Relaxed surfaces of NdCd4B3O10 (Cm)

Miller indices refer to the conventional cell with roughly a = 8.0 Å, b = 15.8 Å, c = 3.5 Å, beta = 100.1°. A slab's termination, or an adsorbate's site, needn't be the most stable one. Unless it was free, the lattice is the bulk crystal's, which may come from another functional.

A (20-1) slab (12 B, 16 Cd, 4 Nd and 40 O atoms), relaxed in r2SCAN with the first 36 atoms held:
72
Lattice="9.2085 0 0 4.0682 8.2611 0 0 0 25.862" pbc="T T F"
O 8.016 1.917 10.655
O 5.261 4.068 10.813
O 7.303 5.339 10.813
O 2.338 0.571 10.877
O 11.732 6.416 10.877
B 5.963 5.216 11.132
Nd 9.195 0.021 11.246
Cd 5.926 1.917 11.415
Cd 8.939 3.792 11.415
Cd 3.124 4.305 11.557
Cd 8.034 7.36 11.557
B 2.619 1.609 11.759
O 5.322 6.247 11.769
B 10.676 6.622 11.759
O 1.622 2.486 12.117
O 10.33 7.905 12.117
O 3.871 1.696 12.311
O 10.045 5.537 12.311
O 9.147 0.099 13.551
O 6.392 2.25 13.708
O 8.434 3.521 13.708
O 3.654 4.598 13.773
O 7.537 7.014 13.773
B 7.094 3.398 14.027
Nd 5.186 6.464 14.141
Cd 7.057 0.099 14.31
Cd 10.07 1.974 14.31
Cd 4.255 2.488 14.452
Cd 9.165 5.543 14.452
O 6.453 4.429 14.664
B 2.598 4.804 14.654
B 7.819 8.052 14.654
O 2.753 0.668 15.012
O 11.461 6.087 15.012
O 1.967 3.719 15.207
O 9.071 8.139 15.207
O 6.909 3.695 7.88
O 1.161 2.349 8.09
O 4.154 5.823 8.053
O 6.217 7.107 8.053
O 10.657 8.257 8.09
Nd 8.052 1.858 8.329
B 4.869 6.974 8.306
Cd 4.872 3.754 8.539
Cd 7.756 5.548 8.539
Cd 2.706 0.871 8.691
Cd 11.3 6.218 8.691
B 5.437 0.145 8.826
B 10.745 3.447 8.826
O 4.203 8.045 8.893
O 4.913 1.404 9.08
O 9.847 4.474 9.08
O 2.798 3.495 9.382
O 8.905 7.295 9.382
O 4.859 2.829 16.58
O 8.592 5.152 16.58
O 5.146 6.528 16.558
O 7.515 0.429 16.772
O 9.572 1.709 16.772
Nd 6.385 4.537 17.021
B 8.21 1.604 17.105
Cd 2.098 0.159 17.161
Cd 12.207 6.449 17.161
Cd 5.347 0.66 17.338
Cd 10.322 3.756 17.338
B 3.769 2.929 17.483
B 8.984 6.174 17.483
O 7.564 2.643 17.688
O 3.299 4.165 17.812
O 8.083 7.142 17.812
O 3.332 1.745 18.006
O 10.239 6.043 18.006

A (010) slab (6 B, 8 Cd, 2 Nd and 20 O atoms), relaxed in r2SCAN with the first 14 atoms held:
36
Lattice="3.6009 0 0 -1.417 7.8233 0 0 0 31.7046" pbc="T T F"
O 1.421 7.548 13.146
Cd 1.017 1.118 13.717
O -0.572 4.744 14.23
O 2.834 2.395 14.633
Cd 1.229 6.036 14.834
B -0.299 3.631 15.017
O -0.213 7.686 15.579
O 0.495 3.775 16.126
B -1.007 7.542 16.687
Cd 1.937 2.124 16.87
O 2.125 6.307 17.071
O 0.137 0.832 17.475
Cd 0.308 5.03 17.987
O 2.13 3.636 18.559
O 0.628 4.136 8.01
B -0.212 3.568 8.882
O -0.393 2.203 9.109
Cd 1.116 5.744 9.317
O -0.781 4.443 9.863
Cd 1.382 1.347 9.994
O 1.263 7.462 10.683
B 1.267 6.847 11.949
O 1.104 2.396 11.953
O 1.125 5.489 11.993
Nd 2.901 3.815 12.058
Nd 2.192 7.727 19.647
O 1.833 1.578 19.712
B 1.976 2.936 19.755
O 0.396 6.307 19.751
O 1.972 3.55 21.021
Cd 0.674 5.259 21.711
O -0.072 0.532 21.841
Cd 1.824 1.833 22.388
O -1.102 6.115 22.596
B -0.92 7.479 22.823
O 1.336 0.224 23.695

A (001) slab (9 B, 12 Cd, 3 Nd and 30 O atoms), relaxed in r2SCAN with the first 18 atoms held:
54
Lattice="7.9506 0 0 3.9753 7.8185 0 0 0 25.6783" pbc="T T F"
O 5.185 2.69 11.303
O 9.16 5.128 11.303
Nd 6.662 0 11.602
O 7.461 2.287 11.914
O 3.486 5.532 11.914
B 6.317 3.074 11.984
B 10.293 4.744 11.984
Cd 3.611 1.774 12.831
O 2.342 3.635 12.791
O 6.318 4.183 12.791
Cd 7.586 6.044 12.831
O 4.92 0 13.114
O 7.924 0 13.706
Cd 8.412 2.891 13.916
Cd 4.437 4.927 13.916
B 1.269 0 14.154
O 1.915 1.203 14.375
O 5.89 6.616 14.375
O 5.846 2.226 7.894
O 9.821 5.593 7.894
Nd 7.15 0 8.128
O 8.139 2.161 8.298
O 4.164 5.658 8.298
B 6.947 2.863 8.407
B 2.971 4.956 8.407
O 2.957 3.794 9.188
O 6.933 4.025 9.188
Cd 4.265 1.939 9.349
Cd 8.24 5.88 9.349
O 5.49 0 9.63
O 0.586 0 10.12
Cd 9.05 2.892 10.168
Cd 5.074 4.927 10.168
B 1.899 0 10.534
O 2.553 1.207 10.756
O 6.528 6.612 10.756
Nd 6.056 0 15.298
O 4.521 3.077 15.269
O 8.496 4.741 15.269
O 6.782 2.283 15.396
O 10.757 5.535 15.396
B 5.768 3.111 15.824
B 9.743 4.708 15.824
Cd 2.969 1.705 16.38
Cd 6.944 6.113 16.38
O 4.197 0 16.492
O 2.077 3.879 16.917
O 6.052 3.939 16.917
O 7.305 0 17.27
Cd 7.97 2.774 17.29
Cd 3.995 5.045 17.29
B 0.651 0 17.639
O 1.335 1.204 17.809
O 5.31 6.614 17.809

A (111) slab (12 B, 16 Cd, 4 Nd and 40 O atoms), relaxed in r2SCAN with the first 30 atoms held:
72
Lattice="8.7711 0 0 3.8943 8.4391 0 0 0 26.8001" pbc="T T F"
Cd 5.985 4.751 11.301
O 8.783 3.868 11.478
Cd 5.553 1.288 11.707
B 7.062 7.716 11.704
O 3.942 5.975 11.76
Nd 9.646 6.013 12.071
O 2.179 0.072 12.226
O 7.245 6.437 12.219
Cd 2.368 2.372 12.401
B 8.196 3.008 12.37
Cd 3.84 8.267 12.382
O 6.831 3.073 12.583
O 10.436 8.057 12.792
B 3.771 5.187 12.874
O 8.975 2.084 13.04
O 2.551 4.556 13.089
O 4.314 1.757 13.711
O 4.76 5.07 13.818
Cd 6.276 6.758 14.276
O 9.074 5.875 14.454
B 3.459 1.284 14.68
Cd 5.844 3.295 14.683
O 4.233 7.982 14.735
Nd 9.937 8.02 15.047
O 3.642 0.005 15.194
O 2.47 2.079 15.201
B 8.487 5.015 15.345
Cd 9.007 1.835 15.358
Cd 2.659 4.379 15.377
O 7.122 5.08 15.558
O 4.076 0.949 8.141
O 8.015 5.832 8.081
O 8.669 1.822 8.519
Cd 5.402 2.551 8.588
B 6.826 5.59 8.696
O 3.4 4.099 8.877
Cd 9.06 7.693 8.853
O 5.877 6.517 9.044
Cd 2.186 0.479 9.124
Nd 9.242 3.977 9.088
O 6.711 4.25 9.19
B 8.066 0.974 9.398
Cd 3.665 6.243 9.488
O 6.716 1.043 9.708
O 10.219 6.058 9.852
O 0.093 0.005 10.021
B 3.342 3.286 9.972
O 2.175 2.591 10.222
O 4.406 3.12 10.865
O 8.019 8.186 10.866
B 4.018 7.2 15.847
O 6.855 1.637 15.874
O 9.25 4.06 15.99
O 11.568 6.536 15.951
O 4.744 3.69 16.918
O 4.868 7.108 16.933
Cd 2.771 0.269 17.266
O 9.396 7.957 17.495
Cd 6.286 5.25 17.653
B 3.686 3.289 17.751
O 0.915 1.507 17.919
Nd 6.066 1.803 18.009
O 2.686 4.182 18.009
Cd 11.527 6.431 18.192
O 3.767 2.028 18.28
Cd 9.287 3.946 18.334
B 8.767 6.999 18.287
O 7.396 6.989 18.366
B 8.866 0.771 18.532
O 7.256 3.543 18.676
O 9.541 6.077 18.939
O 7.919 0.145 19.077
